Relaxed structures from a DFT study of C2H6 adsorbed on Al/Ni-terminated NiAl(110)

They can include metastable forms and reference structures, such as a clean host or a free molecule. Learned potentials proposed many of the starting structures, and made any amorphous part.

A slab (Al32C2H6Ni32), relaxed in rev-vdW-DF2 with the first 32 atoms held:
72
Lattice="9.9787 0 0 -3.3262 9.408 0 0 0 25" pbc="T T F"
Ni 0 0 6
Al 2.495 0 6
Ni 4.989 0 6
Al 7.484 0 6
Al -0.832 2.352 6
Ni 1.663 2.352 6
Al 4.158 2.352 6
Ni 6.652 2.352 6
Ni -1.663 4.704 6
Al 0.832 4.704 6
Ni 3.326 4.704 6
Al 5.821 4.704 6
Al -2.495 7.056 6
Ni 0 7.056 6
Al 2.495 7.056 6
Ni 4.989 7.056 6
Al 0.832 1.176 8.037
Ni 3.326 1.176 8.037
Al 5.821 1.176 8.037
Ni 8.316 1.176 8.037
Ni 0 3.528 8.037
Al 2.495 3.528 8.037
Ni 4.989 3.528 8.037
Al 7.484 3.528 8.037
Al -0.832 5.88 8.037
Ni 1.663 5.88 8.037
Al 4.158 5.88 8.037
Ni 6.653 5.88 8.037
Ni -1.663 8.232 8.037
Al 0.832 8.232 8.037
Ni 3.326 8.232 8.037
Al 5.821 8.232 8.037
Ni 0 0 10.029
Ni 4.989 0 10.028
Ni 1.663 2.352 10.028
Ni 6.652 2.352 10.027
Ni -1.663 4.705 10.027
Ni 3.326 4.704 10.029
Ni 0 7.056 10.029
Ni 4.989 7.056 10.028
Al 2.494 0 10.059
Al 7.484 0 10.059
Al -0.832 2.352 10.059
Al 4.157 2.352 10.059
Al 0.832 4.705 10.059
Al 5.82 4.704 10.059
Al -2.495 7.057 10.059
Al 2.494 7.056 10.059
Ni 3.325 1.177 11.983
Ni 8.314 1.176 11.984
Ni -0.001 3.529 11.981
Ni 4.989 3.527 11.982
Ni 1.663 5.88 11.983
Ni 6.652 5.881 11.981
Ni -1.664 8.233 11.983
Ni 3.326 8.232 11.982
Al 0.832 1.177 12.161
Al 5.818 1.175 12.157
Al 2.494 3.528 12.162
Al 7.483 3.531 12.153
Al -0.832 5.881 12.161
Al 4.158 5.88 12.162
Al 0.831 8.232 12.161
Al 5.821 8.231 12.159
H 8.16 1.199 14.833
H 6.869 3.358 15.25
H 8.621 3.65 15.302
C 8.046 1.617 15.848
C 7.794 3.12 15.8
H 7.214 1.082 16.331
H 8.964 1.38 16.404
H 7.689 3.546 16.809

A slab (Al32C2H6Ni32), relaxed in rev-vdW-DF2 with the first 32 atoms held:
72
Lattice="9.9787 0 0 -3.3262 9.408 0 0 0 25" pbc="T T F"
Ni 0 0 6
Al 2.495 0 6
Ni 4.989 0 6
Al 7.484 0 6
Al -0.832 2.352 6
Ni 1.663 2.352 6
Al 4.158 2.352 6
Ni 6.652 2.352 6
Ni -1.663 4.704 6
Al 0.832 4.704 6
Ni 3.326 4.704 6
Al 5.821 4.704 6
Al -2.495 7.056 6
Ni 0 7.056 6
Al 2.495 7.056 6
Ni 4.989 7.056 6
Al 0.832 1.176 8.037
Ni 3.326 1.176 8.037
Al 5.821 1.176 8.037
Ni 8.316 1.176 8.037
Ni 0 3.528 8.037
Al 2.495 3.528 8.037
Ni 4.989 3.528 8.037
Al 7.484 3.528 8.037
Al -0.832 5.88 8.037
Ni 1.663 5.88 8.037
Al 4.158 5.88 8.037
Ni 6.653 5.88 8.037
Ni -1.663 8.232 8.037
Al 0.832 8.232 8.037
Ni 3.326 8.232 8.037
Al 5.821 8.232 8.037
Ni 4.99 0 10.027
Ni 1.664 2.353 10.028
Ni 6.652 2.352 10.03
Ni -1.663 4.704 10.029
Ni 3.326 4.705 10.028
Ni 0 7.056 10.029
Ni 4.989 7.056 10.029
Ni 6.651 9.407 10.027
Al 2.495 0 10.06
Al 7.484 0 10.059
Al -0.832 2.352 10.059
Al 4.158 2.353 10.058
Al 0.832 4.705 10.059
Al 5.821 4.704 10.059
Al -2.495 7.056 10.059
Al 2.494 7.056 10.059
Ni 3.326 1.179 11.981
Ni 8.315 1.177 11.983
Ni 0 3.529 11.982
Ni 4.988 3.528 11.983
Ni 1.662 5.881 11.983
Ni 6.652 5.881 11.982
Ni -1.665 8.232 11.985
Ni 3.325 8.232 11.983
Al 0.829 1.178 12.152
Al 5.82 1.176 12.162
Al 2.494 3.531 12.16
Al 7.484 3.529 12.162
Al -0.832 5.88 12.161
Al 4.158 5.88 12.162
Al 0.832 8.234 12.159
Al 5.819 8.233 12.161
H -1.697 8.418 14.886
H 2.755 1.271 15.134
H 1.002 1.435 15.367
C 1.915 0.979 15.785
C -1.537 8.869 15.881
H -0.628 8.416 16.303
H -2.385 8.573 16.516
H 2.085 1.434 16.772

A slab (Al32C2H6Ni32), relaxed in rev-vdW-DF2 with the first 32 atoms held:
72
Lattice="9.9787 0 0 -3.3262 9.408 0 0 0 25" pbc="T T F"
Ni 0 0 6
Al 2.495 0 6
Ni 4.989 0 6
Al 7.484 0 6
Al -0.832 2.352 6
Ni 1.663 2.352 6
Al 4.158 2.352 6
Ni 6.652 2.352 6
Ni -1.663 4.704 6
Al 0.832 4.704 6
Ni 3.326 4.704 6
Al 5.821 4.704 6
Al -2.495 7.056 6
Ni 0 7.056 6
Al 2.495 7.056 6
Ni 4.989 7.056 6
Al 0.832 1.176 8.037
Ni 3.326 1.176 8.037
Al 5.821 1.176 8.037
Ni 8.316 1.176 8.037
Ni 0 3.528 8.037
Al 2.495 3.528 8.037
Ni 4.989 3.528 8.037
Al 7.484 3.528 8.037
Al -0.832 5.88 8.037
Ni 1.663 5.88 8.037
Al 4.158 5.88 8.037
Ni 6.653 5.88 8.037
Ni -1.663 8.232 8.037
Al 0.832 8.232 8.037
Ni 3.326 8.232 8.037
Al 5.821 8.232 8.037
Ni 0.001 0 10.029
Ni 1.665 2.352 10.028
Ni 6.654 2.353 10.027
Ni -1.662 4.703 10.029
Ni 3.327 4.704 10.03
Ni 0 7.055 10.029
Ni 4.99 7.054 10.027
Ni 1.664 9.407 10.028
Al 2.496 -0.001 10.059
Al 7.485 -0.001 10.06
Al -0.83 2.352 10.059
Al 4.159 2.352 10.059
Al 0.833 4.704 10.059
Al 5.822 4.703 10.059
Al -2.494 7.055 10.059
Al 2.495 7.055 10.059
Ni 3.329 1.175 11.982
Ni 8.319 1.176 11.984
Ni 0.001 3.526 11.982
Ni 4.991 3.527 11.983
Ni 1.665 5.88 11.983
Ni 6.654 5.878 11.983
Ni -1.662 8.231 11.983
Ni 3.326 8.23 11.982
Al 0.836 1.175 12.159
Al 5.822 1.176 12.155
Al 2.496 3.527 12.162
Al 7.485 3.527 12.161
Al -0.83 5.879 12.162
Al 4.16 5.879 12.162
Al 0.831 8.231 12.161
Al 5.822 8.229 12.156
H 8.416 0.959 14.859
H 3.213 8.669 15.088
H 5.964 0.884 15.517
C 6.661 0.083 15.812
C 8.102 0.583 15.847
H 5.475 9.19 16.131
H 8.228 1.406 16.566
H 3.011 9.12 16.795

A slab (Al32C2H6Ni32), relaxed in rev-vdW-DF2 with the first 32 atoms held:
72
Lattice="9.9787 0 0 -3.3262 9.408 0 0 0 25" pbc="T T F"
Ni 0 0 6
Al 2.495 0 6
Ni 4.989 0 6
Al 7.484 0 6
Al -0.832 2.352 6
Ni 1.663 2.352 6
Al 4.158 2.352 6
Ni 6.652 2.352 6
Ni -1.663 4.704 6
Al 0.832 4.704 6
Ni 3.326 4.704 6
Al 5.821 4.704 6
Al -2.495 7.056 6
Ni 0 7.056 6
Al 2.495 7.056 6
Ni 4.989 7.056 6
Al 0.832 1.176 8.037
Ni 3.326 1.176 8.037
Al 5.821 1.176 8.037
Ni 8.316 1.176 8.037
Ni 0 3.528 8.037
Al 2.495 3.528 8.037
Ni 4.989 3.528 8.037
Al 7.484 3.528 8.037
Al -0.832 5.88 8.037
Ni 1.663 5.88 8.037
Al 4.158 5.88 8.037
Ni 6.653 5.88 8.037
Ni -1.663 8.232 8.037
Al 0.832 8.232 8.037
Ni 3.326 8.232 8.037
Al 5.821 8.232 8.037
Ni 0 0 10.029
Ni 4.989 0 10.029
Ni 1.662 2.351 10.027
Ni 6.654 2.352 10.027
Ni -1.663 4.704 10.03
Ni 3.327 4.704 10.028
Ni 0 7.055 10.028
Ni 4.989 7.057 10.029
Al 2.495 0 10.059
Al 7.484 0 10.059
Al -0.832 2.352 10.059
Al 4.158 2.352 10.06
Al 0.831 4.704 10.059
Al 5.821 4.704 10.059
Al -2.495 7.056 10.059
Al 2.495 7.056 10.059
Ni 3.326 1.174 11.984
Ni 8.316 1.176 11.983
Ni 0 3.528 11.983
Ni 4.99 3.53 11.982
Ni 1.663 5.879 11.982
Ni 6.652 5.879 11.983
Ni -1.663 8.232 11.982
Ni 3.326 8.233 11.982
Al 0.831 1.176 12.161
Al 5.823 1.177 12.156
Al 2.492 3.528 12.154
Al 7.484 3.527 12.162
Al -0.832 5.88 12.162
Al 4.157 5.882 12.16
Al 0.832 8.229 12.159
Al 5.821 8.232 12.162
H 3.477 1.198 14.867
H 4.57 3.488 15.008
H 2.904 3.559 15.615
C 3.844 1.599 15.827
C 3.898 3.124 15.803
H 4.84 1.164 16.003
H 3.174 1.23 16.617
H 4.262 3.531 16.757

A slab (Al32C2H6Ni32), relaxed in rev-vdW-DF2 with the first 32 atoms held:
72
Lattice="9.9787 0 0 -3.3262 9.408 0 0 0 25" pbc="T T F"
Ni 0 0 6
Al 2.495 0 6
Ni 4.989 0 6
Al 7.484 0 6
Al -0.832 2.352 6
Ni 1.663 2.352 6
Al 4.158 2.352 6
Ni 6.652 2.352 6
Ni -1.663 4.704 6
Al 0.832 4.704 6
Ni 3.326 4.704 6
Al 5.821 4.704 6
Al -2.495 7.056 6
Ni 0 7.056 6
Al 2.495 7.056 6
Ni 4.989 7.056 6
Al 0.832 1.176 8.037
Ni 3.326 1.176 8.037
Al 5.821 1.176 8.037
Ni 8.316 1.176 8.037
Ni 0 3.528 8.037
Al 2.495 3.528 8.037
Ni 4.989 3.528 8.037
Al 7.484 3.528 8.037
Al -0.832 5.88 8.037
Ni 1.663 5.88 8.037
Al 4.158 5.88 8.037
Ni 6.653 5.88 8.037
Ni -1.663 8.232 8.037
Al 0.832 8.232 8.037
Ni 3.326 8.232 8.037
Al 5.821 8.232 8.037
Ni 4.989 0 10.028
Ni 1.663 2.353 10.028
Ni 6.652 2.351 10.028
Ni -1.663 4.705 10.027
Ni 3.327 4.704 10.029
Ni 0 7.056 10.029
Ni 4.989 7.056 10.029
Ni -3.326 9.407 10.027
Al 2.494 0 10.059
Al 7.484 0 10.059
Al -0.832 2.352 10.06
Al 4.158 2.352 10.059
Al 0.832 4.704 10.059
Al 5.821 4.704 10.059
Al -2.495 7.056 10.059
Al 2.495 7.056 10.059
Ni 3.325 1.176 11.983
Ni 8.313 1.174 11.983
Ni 0.002 3.529 11.983
Ni 4.99 3.528 11.983
Ni 1.663 5.879 11.983
Ni 6.652 5.88 11.983
Ni -1.663 8.232 11.983
Ni 3.326 8.233 11.982
Al 0.832 1.174 12.155
Al 5.818 1.176 12.16
Al 2.497 3.528 12.16
Al 7.483 3.53 12.154
Al -0.832 5.88 12.162
Al 4.158 5.88 12.162
Al 0.832 8.232 12.162
Al 5.821 8.232 12.161
H 8.27 1.376 14.912
H -0.012 3.268 14.919
H 0.615 1.872 15.818
C 8.414 2.012 15.801
C -0.174 2.64 15.811
H 7.625 2.78 15.784
H 8.247 1.384 16.688
H -0.024 3.278 16.695
